Relaxed structures: Fm-3m Ir(100) on Cmcm VB(010)

5 cells of Ir(100) on 4 of VB(010), with [031] along [001]; the film is strained by +0.0% and −2.5% in the plane and +1.0% along its normal. The learned potential PET-MAD placed the film on the substrate, for up to three pairs of terminations. DFT then relaxed up to 6 Å on each side of the interface, with the rest of the substrate held and the rest of the film rigid, and the same atoms of each slab alone.

The interface (B24Ir35V24), relaxed in r2SCAN+rVV10:
83
Lattice="5.9104 0 0 0 6.0616 0 0 0 38.4" pbc="T T F"
V 2.216 0 7.261
V 5.171 0 7.261
V 2.216 3.031 7.261
V 5.171 3.031 7.261
B 0.739 1.512 7.828
B 3.694 1.512 7.828
B 0.739 4.543 7.828
B 3.694 4.543 7.828
B 2.216 1.516 8.834
B 5.171 1.516 8.834
B 2.216 4.547 8.834
B 5.171 4.547 8.834
V 0.739 0 9.516
V 3.695 0 9.516
V 0.739 3.031 9.516
V 3.695 3.031 9.516
V 2.216 1.516 11.154
V 5.172 1.516 11.154
V 2.216 4.547 11.154
V 5.172 4.547 11.154
B 0.739 0 11.82
B 3.694 0 11.82
B 0.739 3.031 11.82
B 3.694 3.031 11.82
B 2.216 0 12.826
B 5.172 0 12.826
B 2.216 3.031 12.826
B 5.172 3.031 12.826
V 0.742 1.516 13.505
V 3.691 1.515 13.505
V 0.74 4.547 13.495
V 3.693 4.546 13.495
V 5.173 0.003 15.146
V 5.17 3.027 15.146
V 2.218 0.004 15.159
V 2.215 3.026 15.159
B 0.738 4.536 15.814
B 3.694 4.556 15.814
B 0.744 1.507 15.855
B 3.688 1.523 15.855
B 5.171 4.546 16.748
B 5.172 1.515 16.775
B 2.216 4.546 16.761
B 2.216 1.515 16.888
V 0.689 3.039 17.538
V 3.688 3.08 17.538
V 0.745 6.012 17.538
V 3.744 6.053 17.539
Ir 2.215 1.514 19.184
Ir 5.751 0.319 19.705
Ir 4.589 2.708 19.705
Ir 1.052 3.948 19.708
Ir 3.377 5.142 19.708
Ir 5.17 4.545 21.542
Ir 3.947 0.912 21.564
Ir 0.482 2.116 21.564
Ir 2.809 3.296 21.572
Ir 1.62 5.793 21.573
Ir 5.753 0.302 23.493
Ir 2.214 1.514 23.523
Ir 4.587 2.725 23.493
Ir 1.031 3.945 23.496
Ir 3.398 5.144 23.496
Ir 3.987 0.908 25.433
Ir 0.441 2.12 25.433
Ir 2.805 3.332 25.433
Ir 5.169 4.545 25.433
Ir 1.623 5.757 25.433
Ir 5.761 0.301 27.381
Ir 2.215 1.513 27.381
Ir 4.579 2.726 27.381
Ir 1.033 3.938 27.381
Ir 3.397 5.15 27.381
Ir 3.991 0.905 29.323
Ir 0.445 2.118 29.323
Ir 2.809 3.33 29.323
Ir 5.173 4.542 29.323
Ir 1.627 5.755 29.323
Ir 5.768 0.299 31.174
Ir 2.221 1.511 31.174
Ir 4.585 2.724 31.174
Ir 1.039 3.936 31.174
Ir 3.403 5.148 31.174

The strained slab of Fm-3m Ir(100) alone (Ir35), relaxed in r2SCAN+rVV10:
35
Lattice="5.9104 0 0 0 6.0616 0 0 0 25.6" pbc="T T F"
Ir 5.763 0.298 7.06
Ir 2.217 1.51 7.06
Ir 4.581 2.723 7.06
Ir 1.035 3.935 7.06
Ir 3.399 5.148 7.06
Ir 3.987 0.905 8.911
Ir 0.441 2.117 8.911
Ir 2.805 3.329 8.911
Ir 5.169 4.542 8.911
Ir 1.623 5.754 8.911
Ir 5.757 0.3 10.854
Ir 2.211 1.512 10.854
Ir 4.575 2.724 10.854
Ir 1.029 3.937 10.855
Ir 3.393 5.149 10.854
Ir 3.983 0.907 12.8
Ir 0.437 2.119 12.8
Ir 2.801 3.332 12.8
Ir 5.166 4.544 12.8
Ir 1.619 5.756 12.8
Ir 5.757 0.3 14.748
Ir 2.211 1.513 14.748
Ir 4.575 2.725 14.748
Ir 1.029 3.937 14.748
Ir 3.393 5.15 14.748
Ir 3.987 0.905 16.689
Ir 0.441 2.117 16.689
Ir 2.805 3.329 16.689
Ir 5.169 4.542 16.689
Ir 1.623 5.754 16.689
Ir 5.764 0.298 18.54
Ir 2.217 1.511 18.54
Ir 4.582 2.723 18.54
Ir 1.035 3.935 18.54
Ir 3.4 5.148 18.54

The interface (B24Ir35V24), relaxed in r2SCAN+rVV10:
83
Lattice="5.9104 0 0 0 6.0616 0 0 0 38.4" pbc="T T F"
B 2.22 3.029 7.264
B 5.175 3.029 7.264
B 2.22 6.059 7.264
B 5.175 6.059 7.264
V 0.741 1.515 7.614
V 3.696 1.515 7.614
V 0.741 4.546 7.614
V 3.696 4.546 7.614
V 2.217 3.03 9.371
V 5.172 3.03 9.371
V 2.217 6.061 9.371
V 5.172 6.061 9.371
B 0.739 1.514 9.993
B 3.694 1.514 9.993
B 0.739 4.545 9.993
B 3.694 4.545 9.993
B 2.216 1.515 11.023
B 5.171 1.515 11.023
B 2.216 4.546 11.023
B 5.171 4.546 11.023
V 0.739 0 11.696
V 3.694 0 11.696
V 0.739 3.031 11.696
V 3.694 3.031 11.696
V 2.221 1.515 13.324
V 5.167 1.516 13.324
V 2.22 4.546 13.331
V 5.168 4.546 13.331
B 0.739 3.043 13.989
B 3.694 3.038 14.015
B 0.738 6.049 13.989
B 3.694 6.055 14.015
B 2.22 3.037 15.029
B 5.169 3.038 15.029
B 2.219 6.055 15.029
B 5.168 6.055 15.029
V 0.739 1.516 15.602
V 3.694 1.516 15.694
V 0.739 4.546 15.687
V 3.694 4.546 15.764
V 2.17 3.034 17.349
V 5.217 6.06 17.348
V 2.225 0.042 17.354
V 5.162 2.99 17.354
B 0.738 1.516 17.625
B 3.694 1.516 17.907
B 0.738 4.547 17.892
B 3.694 4.547 18.32
Ir 4.216 0.301 19.595
Ir 0.738 1.516 19.596
Ir 3.171 2.731 19.595
Ir 5.462 4.016 19.595
Ir 1.925 5.077 19.595
Ir 2.497 0.915 21.574
Ir 4.889 2.117 21.574
Ir 1.326 3.32 21.573
Ir 3.693 4.547 21.572
Ir 0.15 5.774 21.573
Ir 4.285 0.303 23.489
Ir 0.738 1.516 23.504
Ir 3.102 2.728 23.489
Ir 5.467 3.94 23.489
Ir 1.92 5.153 23.489
Ir 2.511 0.91 25.428
Ir 4.875 2.122 25.428
Ir 1.329 3.335 25.428
Ir 3.693 4.547 25.428
Ir 0.147 5.759 25.428
Ir 4.285 0.303 27.376
Ir 0.739 1.516 27.376
Ir 3.103 2.728 27.376
Ir 5.467 3.94 27.376
Ir 1.921 5.153 27.376
Ir 2.514 0.908 29.318
Ir 4.879 2.12 29.318
Ir 1.333 3.333 29.318
Ir 3.697 4.545 29.318
Ir 0.15 5.757 29.318
Ir 4.291 0.301 31.169
Ir 0.745 1.514 31.169
Ir 3.109 2.726 31.169
Ir 5.473 3.938 31.169
Ir 1.927 5.151 31.169
